Relaxed structures from a DFT study of the reaction Br* + H* → HBr(g) (recombinative desorption) at the two atoms of one dimer (Si-Br and Ge-H) on otherwise clean Si(001)-2×1

They can include metastable forms and reference structures, such as a clean host or a free molecule. Learned potentials proposed many of the starting structures, and made any amorphous part.

A slab (BrGeH33Si111), relaxed in r2SCAN+rVV10 with the first 64 atoms held:
146
Lattice="15.3748 0 0 0 15.3748 0 0 0 25" pbc="T T F"
H 1.922 0.789 6
H 5.766 0.789 6
H 9.609 0.789 6
H 13.453 0.789 6
H 1.922 3.055 6
H 5.766 3.055 6
H 9.609 3.055 6
H 13.453 3.055 6
H 1.922 4.633 6
H 5.766 4.633 6
H 9.609 4.633 6
H 13.453 4.633 6
H 1.922 6.899 6
H 5.766 6.899 6
H 9.609 6.899 6
H 13.453 6.899 6
H 1.922 8.476 6
H 5.766 8.476 6
H 9.609 8.476 6
H 13.453 8.476 6
H 1.922 10.742 6
H 5.766 10.742 6
H 9.609 10.742 6
H 13.453 10.742 6
H 1.922 12.32 6
H 5.766 12.32 6
H 9.609 12.32 6
H 13.453 12.32 6
H 1.922 14.586 6
H 5.766 14.586 6
H 9.609 14.586 6
H 13.453 14.586 6
Si 1.922 1.922 6.968
Si 5.766 1.922 6.968
Si 9.609 1.922 6.968
Si 13.453 1.922 6.968
Si 1.922 5.766 6.968
Si 5.766 5.766 6.968
Si 9.609 5.766 6.968
Si 13.453 5.766 6.968
Si 1.922 9.609 6.968
Si 5.766 9.609 6.968
Si 9.609 9.609 6.968
Si 13.453 9.609 6.968
Si 1.922 13.453 6.968
Si 5.766 13.453 6.968
Si 9.609 13.453 6.968
Si 13.453 13.453 6.968
Si 0 1.922 8.327
Si 3.844 1.922 8.327
Si 7.687 1.922 8.327
Si 11.531 1.922 8.327
Si 0 5.766 8.327
Si 3.844 5.766 8.327
Si 7.687 5.766 8.327
Si 11.531 5.766 8.327
Si 0 9.609 8.327
Si 3.844 9.609 8.327
Si 7.687 9.609 8.327
Si 11.531 9.609 8.327
Si 0 13.453 8.327
Si 3.844 13.453 8.327
Si 7.687 13.453 8.327
Si 11.531 13.453 8.327
Si 3.86 0 9.687
Si 7.623 0 9.682
Si 11.545 0 9.688
Si 15.31 0 9.681
Si 3.902 3.841 9.678
Si 7.673 3.842 9.686
Si 11.589 3.844 9.688
Si 15.355 3.843 9.685
Si 3.859 7.687 9.684
Si 7.632 7.687 9.68
Si 11.561 7.687 9.678
Si 15.312 7.687 9.683
Si 3.902 11.533 9.678
Si 7.673 11.532 9.686
Si 11.589 11.53 9.688
Si 15.355 11.532 9.685
Si 1.89 0 10.941
Si 9.573 0 10.945
Si 1.951 3.843 10.94
Si 1.891 7.687 10.942
Si 9.594 7.687 10.927
Si 1.951 11.532 10.94
Si 9.634 3.848 10.956
Si 9.634 11.527 10.957
Si 5.739 0 11.145
Si 13.425 0 11.142
Si 5.789 3.835 11.13
Si 13.48 3.844 11.144
Si 5.743 7.687 11.133
Si 13.43 7.687 11.147
Si 5.789 11.54 11.131
Si 13.48 11.531 11.144
Si 1.925 1.922 12.267
Si 9.608 1.92 12.279
Si 1.924 5.764 12.268
Si 9.649 5.781 12.262
Si 1.924 9.611 12.268
Si 9.649 9.594 12.261
Si 1.925 13.453 12.267
Si 9.608 13.455 12.28
Si 5.749 5.757 12.528
Si 5.749 9.617 12.528
Si 5.767 1.922 12.554
Si 13.457 1.92 12.552
Si 13.451 5.762 12.555
Si 13.451 9.613 12.555
Si 5.767 13.452 12.554
Si 13.457 13.455 12.551
Si 7.791 5.791 13.743
Si 7.791 9.583 13.743
Si 0.111 1.814 13.804
Si 7.791 1.805 13.819
Si 3.738 2.03 13.805
Si 11.431 2.015 13.808
Si 3.738 5.655 13.804
Si 11.419 5.689 13.799
Si 0.107 5.87 13.8
Si 0.108 9.503 13.8
Si 3.737 9.721 13.804
Si 11.419 9.686 13.799
Si 3.738 13.345 13.805
Si 11.432 13.361 13.808
Si 0.111 13.559 13.804
Si 7.791 13.569 13.82
Si 2.858 0 14.542
Si 10.534 0.001 14.547
Si 0.996 3.844 14.537
Si 8.728 3.807 14.541
Si 2.862 7.688 14.537
Si 0.996 11.529 14.537
Si 8.727 11.567 14.541
Si 8.447 7.687 14.976
Ge 10.891 7.688 15.017
Si 10.939 3.85 15.235
Si 10.939 11.526 15.234
Si 0.633 -0.001 15.262
Si 8.308 0 15.282
Si 3.22 3.843 15.267
Si 0.637 7.686 15.255
Si 3.22 11.533 15.268
H 11.357 7.688 16.478
Br 7.509 7.687 17.018
